Relaxed structures: amorphous SiO2/HfO2 with an oxide layer of 50% Ca and 50% Li

Each slab has the added oxide between SiO2 below and HfO2 above. Learned potentials melted, quenched and relaxed it. DFT then relaxed only its middle, for up to 12 steps.

A slab (Ca4Hf24Li4O102Si24), relaxed in r2SCAN:
158
Lattice="10.5 0 0 0 10.5 0 0 0 28" pbc="T T F"
O 3.676 7.601 5.272
O 3.082 10.198 5.406
O 5.307 5.463 5.487
O 2.122 2.226 5.569
O 2.661 4.949 5.562
O 0.123 4.007 5.764
O 5.762 9.239 5.779
Si 3.829 6.07 5.869
O 0.396 0.261 5.997
O 7.866 4.524 6.021
O 7.292 7.121 6.012
Si 4.127 9.036 5.951
Si 1.979 0.696 6.144
O 8.884 2.026 6.122
Si 1.704 3.715 6.125
O 8.358 9.813 6.076
Si 9.169 3.607 6.446
Si 6.698 5.622 6.368
Si 7.172 8.71 6.445
Si 9.377 0.523 6.574
O 3.804 6.419 7.452
O 4.008 9.13 7.568
O 2.336 0.606 7.739
O 1.901 3.538 7.728
O 6.119 5.39 7.92
O 9.402 3.874 8.031
O 7.287 8.563 8.079
O 9.405 0.626 8.201
O 8.967 6.445 8.315
Si 4.685 5.792 8.643
Si 3.455 10.267 8.563
Si 9.754 5.168 8.936
O 0.86 5.498 8.988
Si 8.414 7.812 8.989
O 4.608 0.813 9.086
Si 2.066 4.409 9.077
O 3.669 4.677 9.196
O 9.697 8.778 9.194
Si 9.544 10.332 9.597
O 4.999 6.851 9.81
O 2.749 9.449 9.776
O 7.809 7.407 10.397
O 1.76 3.695 10.488
O 9.396 4.963 10.512
O 8.285 0.043 10.572
O 0.26 0.282 10.558
Si 4.679 1.191 10.681
O 9.621 2.509 11.106
O 4.075 2.62 11.135
O 6.2 1.316 11.174
Si 4.768 6.802 11.402
Si 2.971 9.361 11.376
O 3.958 0.12 11.646
Si 7.185 0.131 11.744
Si 0.162 1.418 11.705
Si 2.586 3.01 11.685
Si 9.035 3.924 11.707
O 6.501 9.181 11.748
O 3.975 5.473 11.796
Si 7.404 7.818 11.902
O 3.814 8.034 11.851
O 1.721 1.703 11.99
O 7.532 4.116 12.15
O 6.157 6.787 12.24
O 1.711 9.189 12.354
O 8.614 7.82 12.914
Ca 6.13 2.767 13.115
O 2.729 3.749 13.103
O 7.528 0.558 13.23
O 10.121 1.191 13.248
O 9.869 3.928 13.196
Si 3.715 5.029 13.363
Li 6.792 5.485 13.43
O 5.116 4.611 13.984
Hf 2.328 8.103 13.966
O 2.92 6.22 14.073
Si 9.757 2.558 14.193
Ca 9.493 9.499 14.162
O 3.536 9.406 14.655
O 5.313 1.541 14.845
O 8.25 2.407 14.752
Ca 9.617 5.92 14.876
O 0.629 8.094 14.904
O 7.438 6.214 15.067
O 0.376 2.676 15.31
O 7.529 9.381 15.34
Hf 7.084 0.788 15.441
Li 5.667 5.42 15.597
Hf 3.829 0.555 15.768
Hf 7.346 7.656 16.358
O 9.787 9.994 16.631
O 5.396 7.177 16.667
O 9.367 7.259 16.699
O 5.266 10.14 16.675
O 9.439 4.576 16.866
O 2.361 7.335 16.939
O 2.296 9.884 16.883
O 5.727 4.314 17.049
O 2.176 4.514 16.97
Hf 0.549 8.404 17.129
Hf 0.562 3.449 17.209
O 7.694 1.452 17.264
Li 7.51 3.568 17.277
O 3.377 1.717 17.393
Li 3.936 3.605 17.351
Hf 3.983 8.391 17.463
O 0.446 1.716 18.232
Hf 9.182 0.344 18.329
O 7.42 6.889 18.277
Ca 5.804 0.839 18.55
Hf 5.734 5.614 18.499
Hf 2.295 5.833 18.528
Hf 9.195 5.847 18.492
Hf 2.137 0.54 18.55
O 0.477 6.978 18.614
O 4.039 7.008 18.853
O 0.51 9.684 18.901
O 7.617 9.826 18.937
O 0.489 4.477 19
O 3.935 4.49 19.032
O 7.561 4.484 19.016
O 3.867 9.819 18.974
O 2.245 0.416 20.632
O 5.745 0.419 20.626
O 9.236 0.418 20.628
O 2.247 5.668 20.636
O 5.749 5.67 20.638
O 9.238 5.669 20.64
O 2.25 3.139 20.825
O 5.746 3.142 20.83
O 9.245 3.142 20.828
O 2.248 8.389 20.828
O 5.751 8.388 20.831
O 9.247 8.388 20.828
Hf 0.498 4.255 21.117
Hf 3.998 4.255 21.118
Hf 7.496 4.258 21.121
Hf 0.497 9.503 21.113
Hf 4 9.502 21.111
Hf 7.498 9.504 21.112
Hf 2.247 1.666 22.215
Hf 5.746 1.664 22.215
Hf 9.244 1.668 22.214
Hf 2.249 6.918 22.22
Hf 5.75 6.917 22.224
Hf 9.247 6.919 22.224
O 0.49 0.371 22.584
O 3.999 0.368 22.585
O 7.492 0.371 22.586
O 0.498 2.812 22.637
O 3.995 2.811 22.644
O 7.496 2.813 22.644
O 0.499 5.621 22.591
O 3.998 5.621 22.593
O 7.495 5.622 22.602
O 0.498 8.064 22.642
O 3.998 8.063 22.642
O 7.5 8.066 22.646

A slab (Ca4Hf24Li4O102Si24), relaxed in r2SCAN:
158
Lattice="10.5 0 0 0 10.5 0 0 0 28" pbc="T T F"
O 2.317 4.683 5.153
O 4.77 3.497 5.346
O 10.159 4.002 5.316
O 4.715 6.122 5.424
O 7.372 3.883 5.705
Si 3.841 4.795 5.745
O 1.594 2.268 5.927
Si 1.159 3.825 5.942
O 6.919 7.622 5.957
O 6.469 1.469 6.179
Si 6.066 3.047 6.23
O 2.811 0.039 6.299
Si 8.874 3.632 6.267
O 8.157 9.908 6.3
Si 5.41 7.195 6.434
O 4.389 8.449 6.502
O 8.982 2.022 6.56
O 9.612 7.793 6.714
Si 8.081 8.376 6.841
Si 7.846 0.887 6.856
Si 2.26 1.358 7.076
Si 3.17 9.232 7.193
O 3.602 4.779 7.345
O 1.856 8.238 7.359
O 1.033 4.197 7.528
O 8.996 4.578 7.59
O 5.712 3.369 7.801
Si 0.318 7.854 7.835
O 3.384 2.216 7.888
O 5.585 6.609 7.949
O 1.217 0.791 8.178
Si 4.162 3.597 8.287
O 7.768 0.681 8.442
Si 10.361 4.846 8.442
O 7.567 8.204 8.401
O 0.245 6.421 8.608
O 3.718 9.927 8.569
O 10.392 9.069 8.811
Si 6.722 6.921 9.076
Si 0.701 10.394 9.44
O 7.664 5.705 9.591
Si 7.3 1.509 9.873
O 7.852 3.024 9.882
O 4.073 3.767 9.853
O 10.026 4.361 9.92
O 1.864 9.533 10.244
Si 3.372 10.057 10.151
O 5.67 1.741 10.371
Si 8.431 4.46 10.414
O 5.976 7.462 10.379
O 10.258 0.601 10.463
O 3.254 1.126 10.507
Si 4.2 2.402 10.761
Ca 8.972 9.204 10.93
O 7.738 0.555 11.063
O 4.419 9.348 11.175
Li 6.031 0.23 11.727
Si 5.31 8.04 11.736
O 8.513 4.647 11.972
O 3.648 3.028 12.112
Ca 9.769 1.931 12.412
O 6.593 8.791 12.458
O 1 3.535 12.726
O 4.589 7.006 12.676
O 9.98 8.095 12.674
Li 4.871 4.875 12.831
Ca 10.226 5.582 13.135
Si 2.485 3.368 13.268
O 0.151 0.169 13.464
O 6.366 0.531 13.542
O 5.681 3.242 13.693
Si 10.04 9.23 13.845
Si 6.87 9.513 13.93
O 3.204 4.703 13.951
Si 6.647 2.047 14.214
O 8.205 2.334 14.196
O 8.428 9.444 14.269
O 2.796 2.258 14.439
Li 1.656 0.635 14.717
Ca 3.952 6.942 14.927
O 5.983 8.798 15.08
O 10.427 4.921 15.236
O 0.365 8.724 15.153
Hf 4.312 3.468 15.339
Li 9.005 3.521 15.47
O 5.768 1.773 15.609
O 5.234 5.287 15.568
O 2.395 10.093 16.72
O 2.664 3.967 16.757
O 2.239 6.899 16.785
Hf 0.779 5.14 16.922
O 7.658 3.821 16.95
O 7.487 6.912 17.046
Hf 0.842 8.692 17.05
O 10.275 6.943 17.112
Hf 6.379 8.666 17.095
O 7.481 10.488 17.068
O 10.48 3.052 17.221
O 10.449 0.284 17.298
O 5.126 3.382 17.309
Hf 6.169 5.274 17.349
O 4.881 7.361 17.399
Hf 5.951 1.433 17.582
O 5.027 10.066 17.769
Si 0.372 1.69 17.992
Hf 3.199 10.481 18.444
Hf 3.28 6.822 18.533
Hf 8.699 3.544 18.603
Hf 3.485 3.6 18.555
O 9.9 5.121 18.627
Hf 8.855 6.917 18.551
Hf 8.736 10.393 18.629
O 9.898 8.754 18.664
O 1.817 1.69 18.775
O 4.296 1.69 18.781
O 4.621 5.269 18.782
O 7.252 1.776 19.042
O 2.06 5.206 19.009
O 2.25 8.661 18.961
O 7.342 8.714 19.008
O 7.374 5.218 19.103
O 9.732 1.713 19.159
O 3.184 3.466 20.693
O 8.435 3.463 20.697
O 3.18 6.973 20.691
O 8.432 6.962 20.695
O 3.186 10.464 20.689
O 8.437 10.457 20.697
O 0.659 3.466 20.885
O 5.911 3.464 20.891
O 0.655 6.967 20.885
O 5.907 6.964 20.888
O 0.66 10.465 20.884
O 5.911 10.464 20.89
Hf 1.776 1.715 21.174
Hf 7.027 1.714 21.183
Hf 1.773 5.218 21.176
Hf 7.023 5.216 21.181
Hf 1.776 8.716 21.173
Hf 7.025 8.714 21.181
Hf 4.439 3.463 22.277
Hf 9.691 3.463 22.278
Hf 4.436 6.966 22.276
Hf 9.689 6.964 22.277
Hf 4.439 10.463 22.275
Hf 9.694 10.461 22.277
O 3.148 1.717 22.646
O 3.144 5.22 22.647
O 3.147 8.72 22.647
O 0.34 1.713 22.698
O 5.588 1.714 22.703
O 8.4 1.716 22.652
O 0.338 5.215 22.7
O 5.585 5.215 22.703
O 8.398 5.216 22.651
O 0.34 8.715 22.7
O 5.587 8.712 22.703
O 8.398 8.713 22.653

A slab (Ca4Hf24Li4O102Si24), relaxed in r2SCAN:
158
Lattice="10.5 0 0 0 10.5 0 0 0 28" pbc="T T F"
O 1.498 8.148 5.085
O 4.139 8.991 5.215
O 9.318 9.075 5.187
O 3.448 6.298 5.505
O 6.758 9.815 5.454
Si 2.994 7.885 5.688
Si 0.307 8.926 5.876
O 0.81 10.486 5.979
Si 5.265 9.789 6.141
Si 8.231 9.89 6.113
O 5.073 0.924 6.315
O 8.931 0.849 6.505
O 4.364 3.748 6.546
O 0.397 2.699 6.757
Si 3.603 5.219 6.766
Si 0.012 1.104 6.868
Si 4.455 2.186 7.152
O 2.082 4.79 7.196
O 2.825 8.132 7.296
O 10.45 8.149 7.294
O 2.952 1.601 7.351
O 5.263 8.869 7.518
O 8.076 9.159 7.546
Si 1.056 3.74 7.866
O 4.382 6.175 7.873
O 8.307 6.559 7.965
Si 9.045 8.014 8.124
Si 4.171 7.804 8.154
O 0.596 0.721 8.366
O 5.297 2.321 8.551
Si 2.056 1.378 8.684
O 6.665 4.502 8.666
O 10.365 4.466 8.672
Si 8.366 5.118 8.747
O 1.782 2.927 9.084
Si 6.188 3.194 9.584
O 4.021 8.116 9.728
O 9.179 8.109 9.738
O 2.879 0.6 9.808
O 7.467 2.514 10.276
O 8.663 5.508 10.31
O 5.127 3.66 10.746
Si 9.192 6.964 10.877
O 2.846 6.321 11.148
Si 4.057 7.426 11.21
O 5.604 6.894 11.289
Si 3.042 0.727 11.425
O 0.184 6.871 11.445
Li 8.372 3.85 11.496
O 1.059 4.434 11.535
Ca 7.543 0.745 11.752
O 0.108 1.864 11.803
O 2.7 2.291 11.838
O 4.491 0.228 11.904
Si 1.466 5.965 11.888
O 1.778 10.355 12.047
O 8.141 7.257 12.11
O 9.489 9.968 12.054
Si 1.274 2.962 12.157
O 6.85 4.914 12.222
Si 5.516 3.907 12.301
Si 6.666 6.513 12.449
Si 0.252 0.332 12.48
O 3.883 8.198 12.595
O 6.331 2.587 12.859
O 4.396 4.377 13.317
Li 9.322 8.579 13.313
O 1.595 6.257 13.482
O 8.79 3.577 13.562
O 1.051 3.209 13.764
Hf 4.383 9.762 13.799
O 7.941 1.114 13.984
O 6.335 6.745 13.985
O 0.323 0.404 14.123
Si 7.45 2.616 14.088
O 3.572 1.026 14.257
Li 3.912 2.871 14.51
Si 10.158 3.589 14.507
Si 0.712 6.547 14.843
O 9.974 7.611 14.847
Ca 4.169 6.051 14.902
O 6.001 9.478 14.895
O 10.292 5.148 14.999
O 2.907 9.181 15.044
Hf 1.953 0.514 15.293
Ca 8.069 6.154 15.328
Li 9.013 0.744 15.39
O 6.803 3.323 15.363
O 9.81 2.613 15.725
O 1.831 6.85 15.947
O 2.242 2.166 16.256
O 4.411 4.366 16.539
O 4.727 7.543 16.614
Hf 6.183 9.007 16.8
O 8.094 10.13 16.931
O 1.281 9.913 17.002
O 8.189 4.808 17.108
Hf 2.969 8.383 17.07
Ca 9.773 8.566 17.119
O 4.4 10.01 17.193
O 7.48 7.431 17.323
Hf 6.244 3.674 17.363
O 1.011 4.285 17.415
Hf 9.659 3.376 17.624
Hf 2.982 3.387 17.653
O 4.919 2.338 18.047
O 7.731 2.338 17.97
O 9.916 6.865 18.443
O 10.106 1.655 18.484
O 2.293 7.26 18.5
Hf 8.204 0.544 18.714
Hf 1.123 0.367 18.841
Hf 1.119 5.785 18.84
Hf 8.103 6.012 18.763
Hf 4.382 0.599 18.86
O 2.609 1.733 18.866
O 6.328 10.107 19.043
O 6.482 4.725 19.078
O 9.813 9.766 19.227
O 2.714 4.509 19.302
O 9.659 4.522 19.312
O 2.832 9.731 19.259
O 1.054 0.505 20.918
O 4.539 0.498 20.912
O 8.059 0.5 20.917
O 1.056 5.754 20.912
O 4.556 5.75 20.916
O 8.037 5.753 20.917
O 1.05 3.231 21.115
O 4.548 3.221 21.099
O 8.044 3.227 21.105
O 1.054 8.477 21.105
O 4.553 8.473 21.107
O 8.056 8.477 21.115
Hf 2.802 4.344 21.396
Hf 6.294 4.347 21.4
Hf 9.797 4.342 21.398
Hf 2.803 9.595 21.398
Hf 6.302 9.588 21.396
Hf 9.806 9.596 21.404
Hf 1.05 1.758 22.501
Hf 4.546 1.758 22.493
Hf 8.047 1.76 22.496
Hf 1.054 7.011 22.495
Hf 4.551 7.007 22.5
Hf 8.051 7.006 22.501
O 2.798 0.467 22.873
O 6.297 0.466 22.86
O 9.804 0.468 22.875
O 2.804 2.909 22.924
O 6.294 2.907 22.924
O 9.793 2.908 22.923
O 2.804 5.717 22.867
O 6.297 5.715 22.878
O 9.799 5.717 22.864
O 2.801 8.159 22.925
O 6.301 8.157 22.927
O 9.806 8.157 22.927

A slab (Ca4Hf24Li4O102Si24), relaxed in r2SCAN:
158
Lattice="10.5 0 0 0 10.5 0 0 0 28" pbc="T T F"
O 9.98 6.447 5.247
O 8.835 9.25 5.268
O 1.002 4.284 5.593
O 8.344 1.584 5.675
Si 9.176 7.733 5.886
O 4.013 0.08 6.049
O 3.7 4.014 6.011
O 8.813 4.104 5.989
O 5.351 8.254 6.042
O 2.123 1.965 6.114
Si 10.143 5.045 6.088
O 7.734 7.048 6.078
Si 8.335 0.041 6.197
O 6.27 3.27 6.259
Si 2.203 3.553 6.419
Si 7.845 2.907 6.51
O 1.362 9.98 6.473
O 6.756 10.362 6.536
O 5.545 5.747 6.629
Si 2.582 0.539 6.701
Si 5.262 9.753 6.665
Si 5.084 4.227 6.827
Si 6.294 7.138 6.759
O 10.095 8.07 7.182
O 9.394 0.018 7.452
Si 0.196 9.522 7.538
O 10.331 5.324 7.69
O 1.98 3.914 8.007
O 7.871 2.614 8.125
O 2.798 0.661 8.301
O 6.611 7.559 8.306
O 4.989 9.603 8.252
O 4.756 4.007 8.397
Si 0.583 4.335 8.737
O 10.26 2.956 8.909
O 0.914 9.46 8.987
Si 6.007 8.777 9.205
Li 2.595 2.427 9.473
Si 8.744 2.83 9.482
Si 2.05 10.436 9.637
O 7.099 9.873 9.686
Si 5.167 3.476 9.875
O 6.027 2.035 10.006
O 0.931 5.012 10.13
O 2.753 6.939 10.139
O 8.454 4.199 10.291
O 8.518 1.492 10.375
Si 7.039 0.809 10.524
O 1.604 1.16 10.531
O 5.958 4.724 10.521
O 5.213 8.172 10.493
O 3.01 9.522 10.617
O 3.851 3.101 10.681
Si 3.635 8.043 10.933
Si 1.498 6.266 10.996
Si 7.37 4.912 11.344
O 0.499 7.304 11.6
Li 2.651 3.667 11.908
O 7.635 6.38 11.872
O 6.57 0.369 11.979
O 2.255 5.442 12.245
Ca 5.218 2.106 12.549
O 7.182 3.79 12.545
O 3.64 7.588 12.495
Ca 7.087 8.576 12.546
Ca 1.856 0.767 12.733
O 3.101 2.545 13.315
Si 3 6.356 13.397
Ca 10.317 7.704 13.641
O 8.751 9.286 13.985
O 3.485 10.172 14.014
O 0.825 9.828 14.219
O 0.373 1.855 14.257
O 9.491 4.09 14.262
O 4.021 5.45 14.253
O 5.67 8.418 14.254
O 1.893 6.943 14.423
O 5.508 3.168 14.523
Hf 7.514 3.729 14.471
O 7.999 1.599 14.654
Si 4.776 9.594 14.815
Hf 9.618 0.234 14.943
Li 5.635 6.586 14.852
Si 0.209 3.322 14.976
Hf 3.593 3.426 14.975
O 5.662 0.425 15.246
O 1.557 4.273 15.165
O 7.346 5.593 15.287
Hf 2.124 10.131 15.731
Si 6.97 1.137 15.862
O 9.849 6.512 16.013
O 3.068 1.452 16.063
O 3.907 9.034 16.134
Hf 1.437 6.341 16.334
O 10.265 2.974 16.506
Si 8.291 6.271 16.458
O 6.901 2.595 16.605
O 1.271 8.323 16.617
O 0.148 0.051 16.712
O 7.782 0.041 16.756
O 7.424 7.584 16.967
O 3.803 3.578 17.08
O 3.388 6.586 17.299
O 8.249 5.225 17.724
Hf 3.761 1.503 17.973
O 1.341 5.095 17.97
O 2.436 10.325 18.033
O 5.122 10.353 18.09
Hf 3.763 8.657 18.158
Hf 7.135 9.189 18.165
Hf 0.292 3.446 18.308
Hf 7.072 3.629 18.332
Hf 0.469 9.26 18.268
Hf 3.703 4.953 18.425
O 5.631 5.1 18.504
Li 6.782 6.452 18.553
O 9.051 8.645 18.714
O 1.994 2.483 18.814
O 5.57 7.926 18.839
O 5.409 2.476 18.884
O 8.909 2.779 18.877
O 1.931 7.985 18.949
O 0.212 3.955 20.455
O 3.71 3.953 20.459
O 7.215 3.958 20.461
O 0.216 9.204 20.468
O 3.725 9.207 20.466
O 7.221 9.209 20.471
O 0.217 1.43 20.65
O 3.716 1.431 20.656
O 7.217 1.435 20.662
O 0.216 6.683 20.654
O 3.716 6.684 20.653
O 7.216 6.685 20.661
Hf 1.965 2.549 20.94
Hf 5.465 2.549 20.947
Hf 8.968 2.55 20.943
Hf 1.967 7.8 20.948
Hf 5.468 7.801 20.953
Hf 8.968 7.803 20.953
Hf 0.214 5.213 22.038
Hf 3.713 5.214 22.04
Hf 7.215 5.215 22.045
Hf 0.218 10.467 22.046
Hf 3.718 10.465 22.047
Hf 7.218 10.467 22.052
O 1.963 3.924 22.409
O 5.464 3.924 22.414
O 8.965 3.925 22.412
O 1.97 9.175 22.417
O 5.468 9.177 22.422
O 8.968 9.176 22.425
O 1.965 1.117 22.471
O 5.465 1.117 22.476
O 8.971 1.118 22.473
O 1.965 6.364 22.469
O 5.462 6.363 22.476
O 8.967 6.364 22.473

A slab (Ca4Hf24Li4O102Si24), relaxed in r2SCAN:
158
Lattice="10.5 0 0 0 10.5 0 0 0 28" pbc="T T F"
O 6.786 10.088 5.351
O 4.285 0.281 5.545
O 1.712 0.873 5.48
O 9.535 0.22 5.557
O 4.627 8.132 5.611
O 7.779 2.079 5.911
O 3.583 2.873 5.903
O 4.343 5.45 5.858
O 2.183 6.984 5.926
Si 5.308 9.598 5.962
Si 8.001 0.454 6.089
Si 3.167 1.306 6.112
O 9.868 6.897 6.236
Si 0.483 0.132 6.291
Si 3.774 6.914 6.322
O 8.024 4.979 6.502
O 0.832 9.074 6.565
Si 4.42 4.039 6.686
Si 0.841 7.464 6.714
Si 7.532 3.424 6.834
O 5.934 3.531 6.893
Si 8.569 6.41 7.125
O 7.524 7.674 7.367
O 5.565 9.463 7.559
O 7.997 10.326 7.618
O 0.487 0.898 7.738
O 3.092 1.121 7.717
O 3.866 6.94 7.967
Si 7.041 9.083 8.121
O 8.294 2.97 8.186
O 3.903 4.361 8.2
O 1.005 6.893 8.238
O 9.058 6.115 8.635
Si 1.804 0.98 8.683
Si 3.947 5.738 9.073
Si 10.25 7.125 9.275
O 9.919 8.728 9.549
Si 7.996 2.129 9.587
O 1.976 10.12 9.568
O 6.463 1.523 9.689
O 7.029 8.93 9.689
O 8.893 0.779 9.825
O 1.565 2.136 9.773
O 5.241 6.041 9.992
O 2.711 5.49 10.122
O 4.341 10.338 10.317
O 2.755 7.959 10.609
Si 9.6 10.028 10.569
O 8.402 3.246 10.688
O 0.327 6.523 10.663
Si 5.498 0.86 10.846
Si 2.96 9.566 10.756
Li 10.094 4.46 11.023
Si 1.993 6.602 11.077
Si 1.059 1.796 11.294
Si 7.085 8.928 11.296
O 0.264 0.32 11.389
O 6.787 4.851 11.645
Si 5.744 6.066 11.563
O 8.655 9.255 11.705
O 5.076 2.013 11.85
O 6.557 7.511 11.79
O 6.351 10.289 11.823
O 0.288 3.029 11.872
Si 7.894 3.829 12.175
O 2.338 1.691 12.294
O 2.688 9.735 12.352
O 1.843 6.173 12.579
O 4.659 5.853 12.684
O 9.143 4.753 12.764
Ca 3.009 4.279 12.861
Li 0.055 6.48 12.913
O 7.645 2.504 13.045
Si 2.586 0.491 13.424
Hf 5.907 1.596 13.721
O 3.993 0.828 14.118
Ca 10.384 2.556 14.076
Li 5.683 6.236 14.334
O 9.355 6.873 14.274
Si 8.897 5.336 14.415
O 1.356 0.486 14.484
O 7.356 4.829 14.501
Ca 8.382 8.897 14.543
O 1.981 3.563 14.648
O 6.899 0.312 14.838
O 6.56 7.799 14.918
O 5.422 2.967 15.008
Li 3.523 2.427 15.146
O 9.983 4.474 15.265
O 5.366 5.737 16.324
O 10.468 2.102 16.392
Hf 6.542 4.103 16.356
Hf 1.271 3.894 16.486
O 1.887 5.853 16.502
O 10.439 9.222 16.452
O 2.534 2.09 16.646
O 2.545 9.281 16.578
Hf 1.177 0.465 16.741
O 7.71 2.289 16.677
O 7.938 5.749 16.709
Hf 6.736 0.532 16.845
Hf 6.592 7.331 16.768
O 7.733 9.25 16.776
Hf 1.312 7.665 16.958
O 4.911 0.495 17.638
O 5.142 3.473 17.717
O 5.052 7.958 17.86
O 10.291 4.075 18.045
Ca 3.856 5.705 18.022
Hf 9.163 2.316 18.126
Hf 3.707 2.28 18.244
O 10.264 7.35 18.175
Hf 9.159 9.205 18.2
Hf 3.738 9.334 18.209
O 10.26 0.482 18.295
Hf 9.064 5.649 18.31
O 2.47 3.883 18.533
O 7.757 0.516 18.635
O 2.431 7.672 18.622
O 2.439 0.485 18.656
O 7.8 3.99 18.68
O 7.777 7.488 18.679
O 3.653 2.256 20.316
O 8.904 2.252 20.312
O 3.654 5.755 20.314
O 8.903 5.751 20.312
O 3.653 9.253 20.315
O 8.903 9.25 20.313
O 1.125 2.252 20.511
O 6.376 2.251 20.509
O 1.126 5.754 20.509
O 6.374 5.751 20.508
O 1.125 9.254 20.51
O 6.374 9.252 20.508
Hf 2.238 0.503 20.799
Hf 7.488 0.502 20.794
Hf 2.238 4.005 20.799
Hf 7.489 4.002 20.795
Hf 2.239 7.504 20.797
Hf 7.488 7.502 20.795
Hf 4.903 2.252 21.9
Hf 10.151 2.251 21.898
Hf 4.902 5.751 21.898
Hf 10.15 5.751 21.898
Hf 4.902 9.251 21.899
Hf 10.152 9.251 21.899
O 0.796 0.501 22.322
O 3.604 0.505 22.273
O 6.046 0.501 22.321
O 8.854 0.504 22.27
O 0.795 4.002 22.32
O 3.604 4.008 22.274
O 6.046 4.001 22.32
O 8.854 4.003 22.271
O 0.796 7.502 22.322
O 3.605 7.504 22.273
O 6.047 7.501 22.318
O 8.854 7.502 22.27

A slab (Ca4Hf24Li4O102Si24), relaxed in r2SCAN:
158
Lattice="10.5 0 0 0 10.5 0 0 0 28" pbc="T T F"
O 10.209 9.089 5.297
O 7.659 10.104 5.287
O 9.969 1.146 5.384
O 5.818 1.536 5.402
O 5.078 9.391 5.362
O 4.571 6.675 5.478
O 2.568 8.235 5.497
O 1.618 2.688 5.647
O 4.926 4.071 5.849
Si 9.177 10.267 5.817
Si 6.171 0 5.863
O 2.42 5.132 5.889
O 7.561 3.459 6.037
Si 4.148 8.184 5.952
Si 1.2 8.951 6.011
O 1.77 10.483 6.023
Si 0.911 1.338 6.153
Si 6.017 2.934 6.241
Si 4.015 5.354 6.266
Si 1.333 4.062 6.482
O 10.188 4.301 6.489
Si 8.727 3.839 7.126
O 0.701 8.116 7.315
O 6.209 0.022 7.493
O 9.097 10.41 7.457
O 4.386 8.223 7.574
O 0.667 1.459 7.753
O 5.759 2.565 7.812
O 4.184 5.686 7.875
O 1.819 3.884 8.004
O 8.077 5.046 7.987
O 8.884 2.545 8.099
Si 9.695 1.157 8.343
Si 5.887 1.155 8.603
Si 4.749 7.035 8.634
O 6.361 6.863 8.844
O 1.174 6.21 8.921
Si 0.97 7.788 8.85
Si 7.335 5.647 9.318
Si 1.474 4.695 9.361
O 2.23 8.626 9.414
O 4.6 0.747 9.518
O 7.13 1.141 9.667
O 10.284 8.329 9.768
O 9.97 0.902 9.913
O 8.519 6.499 10.051
O 4.288 7.331 10.143
O 0.202 4.16 10.22
O 7.885 9.131 10.19
O 6.683 4.71 10.445
O 2.74 4.795 10.409
Si 8.959 7.96 10.599
Si 3.063 8.199 10.712
Si 7.414 0.015 10.817
Si 4.536 0.381 11.117
O 3.559 9.564 11.44
Si 10.076 1.004 11.532
O 6.01 10.363 11.607
O 2.269 7.171 11.697
Si 2.485 5.546 11.84
Li 8.053 5.914 11.777
O 8.484 0.619 11.905
Si 10.395 4.104 11.854
O 4.025 1.576 12.014
Ca 5.441 3.513 11.961
O 10.395 2.479 12.157
O 9.063 7.792 12.164
O 0.552 10.497 12.272
O 1.231 4.822 12.526
O 9.151 4.765 12.533
O 3.831 5.32 12.724
Ca 2.524 0.123 13.335
Li 7.813 1.197 13.569
O 6.58 2.52 13.778
Ca 9.992 9.026 13.768
Li 8.874 5.905 14.188
Si 4.037 5.5 14.364
O 5.404 4.669 14.512
O 1.717 8.771 14.64
O 9.136 0.667 14.781
Si 6.591 3.625 14.916
O 4.127 7.033 14.864
O 8.488 7.91 14.927
O 2.034 1.468 14.981
O 7.925 4.514 15.085
O 2.824 4.798 15.124
Hf 0.121 1.714 15.43
Hf 2.821 8.033 15.988
O 6.443 3.062 16.512
O 3.571 9.85 16.594
O 0.633 0.205 16.677
O 9.234 2.814 16.703
Hf 7.883 7.909 16.678
Ca 7.784 1.018 16.818
O 9.299 6.165 16.826
O 6.601 9.583 16.782
O 1.2 2.896 16.943
O 6.711 6.249 16.851
O 3.766 2.82 16.99
O 1.731 6.508 16.972
Hf 2.645 1.113 17.065
Hf 2.533 4.461 17.055
Hf 8.066 4.584 17.151
O 4.182 7.832 17.976
O 9.399 8.402 17.974
O 4.04 5.056 18.219
Hf 5.209 9.661 18.21
Hf 0.1 6.43 18.32
Hf 5.306 2.724 18.367
Hf 5.533 6.366 18.437
O 4.174 0.93 18.48
Hf 10.36 2.76 18.487
Hf 0.067 9.938 18.469
O 9.34 0.995 18.606
O 9.388 4.539 18.706
Li 2.803 6.804 18.725
O 6.597 1.255 18.768
O 6.624 4.496 18.814
O 1.396 4.746 18.838
O 1.479 1.132 18.878
O 6.588 8.109 18.918
O 1.321 8.151 18.915
O 0.185 2.883 20.517
O 5.436 2.885 20.521
O 0.191 6.386 20.52
O 5.439 6.383 20.52
O 0.188 9.887 20.52
O 5.439 9.886 20.522
O 2.714 2.885 20.719
O 7.965 2.883 20.717
O 2.718 6.383 20.718
O 7.967 6.384 20.715
O 2.717 9.885 20.718
O 7.966 9.884 20.724
Hf 1.603 1.133 21.003
Hf 6.854 1.134 21.007
Hf 1.604 4.634 21.004
Hf 6.853 4.634 21.004
Hf 1.605 8.134 21.004
Hf 6.855 8.133 21.006
Hf 4.189 2.884 22.108
Hf 9.44 2.883 22.105
Hf 4.191 6.382 22.107
Hf 9.44 6.383 22.105
Hf 4.191 9.884 22.107
Hf 9.443 9.883 22.108
O 0.239 1.135 22.477
O 3.046 1.134 22.53
O 5.487 1.135 22.479
O 8.297 1.136 22.532
O 0.236 4.633 22.475
O 3.044 4.634 22.533
O 5.486 4.633 22.477
O 8.295 4.634 22.528
O 0.238 8.135 22.476
O 3.047 8.135 22.529
O 5.488 8.132 22.478
O 8.296 8.131 22.532
